Relaxed surfaces of ZrPt3 (P63/mmc)

Miller indices refer to the conventional cell with roughly a = 5.6 Å, c = 9.2 Å. A slab's termination, or an adsorbate's site, needn't be the most stable one. Unless it was free, the lattice is the bulk crystal's, which may come from another functional.

A (0001) slab (24 Pt and 8 Zr atoms), relaxed in r2SCAN+rVV10 with the first 16 atoms held:
32
Lattice="5.6686 0 0 -2.8343 4.9091 0 0 0 31.2096" pbc="T T F"
Zr 0 0 12.131
Pt 2.834 0 12.131
Pt -1.417 2.455 12.131
Pt 1.417 2.455 12.131
Zr 2.834 1.636 14.447
Pt 0 1.671 14.447
Pt -1.387 4.074 14.447
Pt 1.387 4.074 14.447
Zr 0 0 16.763
Pt 2.834 0 16.763
Pt -1.417 2.455 16.763
Pt 1.417 2.455 16.763
Pt 1.447 0.836 19.078
Pt 4.221 0.836 19.078
Pt 2.834 3.238 19.078
Zr 0 3.273 19.078
Pt -1.386 2.473 7.495
Pt 1.386 2.473 7.495
Pt 0 4.873 7.495
Zr 0 0 7.613
Zr 0 3.273 9.689
Pt 1.439 0.831 9.834
Pt 4.229 0.831 9.834
Pt 2.834 3.247 9.834
Zr 0 0 21.434
Pt -1.414 2.456 21.394
Pt 1.414 2.456 21.394
Pt 0 4.906 21.394
Pt 0 1.602 23.681
Zr 2.834 1.636 23.667
Pt -1.447 4.108 23.681
Pt 1.447 4.108 23.681

A (10-10) slab (36 Pt and 12 Zr atoms), relaxed in r2SCAN+rVV10 with the first 16 atoms held:
48
Lattice="5.6686 0 0 0 9.2626 0 0 0 28.9266" pbc="T T F"
Zr 0 2.316 12.409
Pt 2.834 2.316 12.444
Pt 1.417 0 13.227
Pt 4.251 0 13.227
Pt 1.417 4.631 13.227
Pt 4.251 4.631 13.227
Pt 0 6.947 14.011
Zr 2.834 6.947 14.046
Pt 1.447 2.316 14.846
Pt 4.221 2.316 14.846
Zr 0 0 15.682
Pt 2.834 0 15.682
Zr 0 4.631 15.682
Pt 2.834 4.631 15.682
Pt 1.447 6.947 16.517
Pt 4.221 6.947 16.517
Zr 2.834 2.316 7.644
Pt 0 2.316 7.718
Pt 1.431 4.644 8.332
Pt 4.237 4.644 8.332
Pt 1.431 9.25 8.332
Pt 4.237 9.25 8.332
Pt 2.834 6.947 8.861
Zr 0 6.947 9.065
Pt 1.425 2.316 10.011
Pt 4.244 2.316 10.011
Zr 2.834 4.687 10.682
Zr 2.834 9.207 10.682
Pt 0 4.646 10.792
Pt 0 9.248 10.792
Pt 1.379 6.947 11.594
Pt 4.289 6.947 11.594
Pt 0 2.316 17.332
Zr 2.834 2.316 17.437
Pt 1.416 0.013 18.123
Pt 4.252 0.013 18.123
Pt 1.416 4.619 18.123
Pt 4.252 4.619 18.123
Pt 2.834 6.947 18.883
Zr 0 6.947 19.064
Pt 1.371 2.316 19.814
Pt 4.297 2.316 19.814
Zr 2.834 4.666 20.513
Zr 2.834 9.228 20.513
Pt 0 4.645 20.618
Pt 0 9.249 20.618
Pt 1.378 6.947 21.363
Pt 4.291 6.947 21.363

A (10-11) slab (36 Pt and 12 Zr atoms), relaxed in r2SCAN+rVV10 with the first 16 atoms held:
48
Lattice="5.6686 0 0 2.8343 10.4831 0 0 0 26.5822" pbc="T T F"
Pt 5.669 2.323 11.838
Zr 2.834 2.307 11.868
Pt 1.417 4.736 12.23
Pt 4.251 4.736 12.23
Zr 2.834 9.977 12.23
Pt 5.669 9.977 12.23
Pt 2.834 7.149 12.622
Zr 5.669 7.165 12.591
Pt 1.447 1.149 14.052
Pt 4.221 1.149 14.052
Pt 2.834 3.586 14.399
Zr 5.669 3.586 14.399
Pt 4.251 8.828 14.399
Pt 7.086 8.828 14.399
Pt 4.221 6.024 14.745
Pt 7.116 6.024 14.745
Zr 5.669 4.602 7.595
Pt 2.834 4.681 7.64
Zr 2.834 1.757 7.916
Pt 5.669 1.807 7.905
Pt 4.229 7.036 7.864
Pt 7.108 7.036 7.864
Zr 2.834 9.496 8.18
Pt 5.669 9.428 8.346
Pt 1.393 3.429 9.691
Pt 4.275 3.429 9.691
Pt 1.417 0.632 10.029
Pt 4.251 0.632 10.029
Zr 2.834 5.944 10.01
Pt 5.669 5.874 10.044
Pt 4.26 8.332 10.427
Pt 7.077 8.332 10.427
Pt 2.834 0.026 16.16
Zr 2.834 10.458 16.325
Pt 1.412 2.42 16.535
Pt 4.256 2.42 16.535
Pt 2.834 7.693 16.564
Zr 5.669 7.67 16.642
Pt 5.669 4.841 16.918
Zr 2.834 4.892 17.04
Pt 4.202 9.336 18.421
Pt 7.136 9.336 18.421
Zr 2.834 1.26 18.641
Pt 5.669 1.237 18.735
Pt 4.247 6.52 18.672
Pt 7.09 6.52 18.672
Pt 1.387 3.672 18.987
Pt 4.282 3.672 18.987

A (20-21) slab (60 Pt and 20 Zr atoms), relaxed in r2SCAN+rVV10 with the first 26 atoms held:
80
Lattice="5.6686 0 0 2.8343 19.1646 0 0 0 26.8634" pbc="T T F"
Zr 5.669 5.877 11.257
Pt 4.221 15.455 11.274
Pt 7.116 15.455 11.274
Zr 2.834 3.219 12.245
Pt 5.669 3.219 12.245
Pt 4.251 12.802 12.245
Pt 7.086 12.802 12.245
Zr 5.669 0.562 13.234
Pt 4.281 10.148 13.217
Pt 7.056 10.148 13.217
Pt 2.834 0.553 13.268
Zr 2.834 7.696 13.432
Pt 5.669 7.696 13.432
Pt 4.251 17.278 13.432
Pt 7.086 17.278 13.432
Pt 1.387 5.244 13.646
Pt 4.281 5.244 13.646
Pt 2.834 14.839 13.596
Zr 5.669 14.83 13.629
Pt 1.417 2.591 14.618
Pt 4.251 2.591 14.618
Zr 2.834 12.173 14.618
Pt 5.669 12.173 14.618
Zr 5.669 9.515 15.607
Pt 4.281 19.102 15.59
Pt 7.056 19.102 15.59
Pt 2.834 4.437 7.628
Zr 5.669 4.459 7.666
Zr 2.834 1.857 8.444
Pt 5.669 1.832 8.593
Pt 4.191 11.397 8.562
Pt 7.146 11.397 8.562
Pt 2.834 8.958 8.673
Pt 4.276 18.553 8.663
Pt 7.061 18.553 8.663
Zr 5.669 8.993 8.782
Pt 1.433 6.512 8.88
Pt 4.236 6.512 8.88
Zr 2.834 16.132 8.934
Pt 5.669 16.216 8.975
Pt 2.834 13.562 9.73
Zr 5.669 13.415 9.839
Pt 1.412 3.831 9.9
Pt 4.256 3.831 9.9
Zr 2.834 10.769 10.774
Pt 1.41 1.202 10.872
Pt 4.259 1.202 10.872
Pt 5.669 10.752 10.931
Pt 2.834 17.91 11.05
Zr 5.669 17.949 11.008
Pt 1.416 8.303 11.077
Pt 4.253 8.303 11.077
Pt 2.834 5.877 11.241
Pt 2.834 9.55 15.606
Pt 1.427 7.064 15.763
Pt 4.242 7.064 15.763
Pt 5.669 16.664 15.791
Zr 2.834 16.684 15.91
Pt 5.669 4.631 15.953
Pt 4.255 14.197 15.962
Pt 7.082 14.197 15.962
Zr 2.834 4.625 16.103
Zr 5.669 1.939 17.015
Pt 2.834 1.969 16.965
Pt 4.257 11.515 17.076
Pt 7.08 11.515 17.076
Pt 1.431 8.85 17.861
Pt 4.237 8.85 17.861
Zr 5.669 18.485 18.003
Zr 5.669 6.428 18.086
Pt 2.834 6.427 18.162
Zr 2.834 13.546 18.234
Pt 5.669 13.621 18.187
Pt 4.234 16.022 18.167
Pt 7.103 16.022 18.167
Pt 2.834 18.349 18.274
Pt 1.467 4.048 18.388
Pt 4.202 4.048 18.388
Pt 1.408 1.329 19.203
Pt 4.261 1.329 19.203
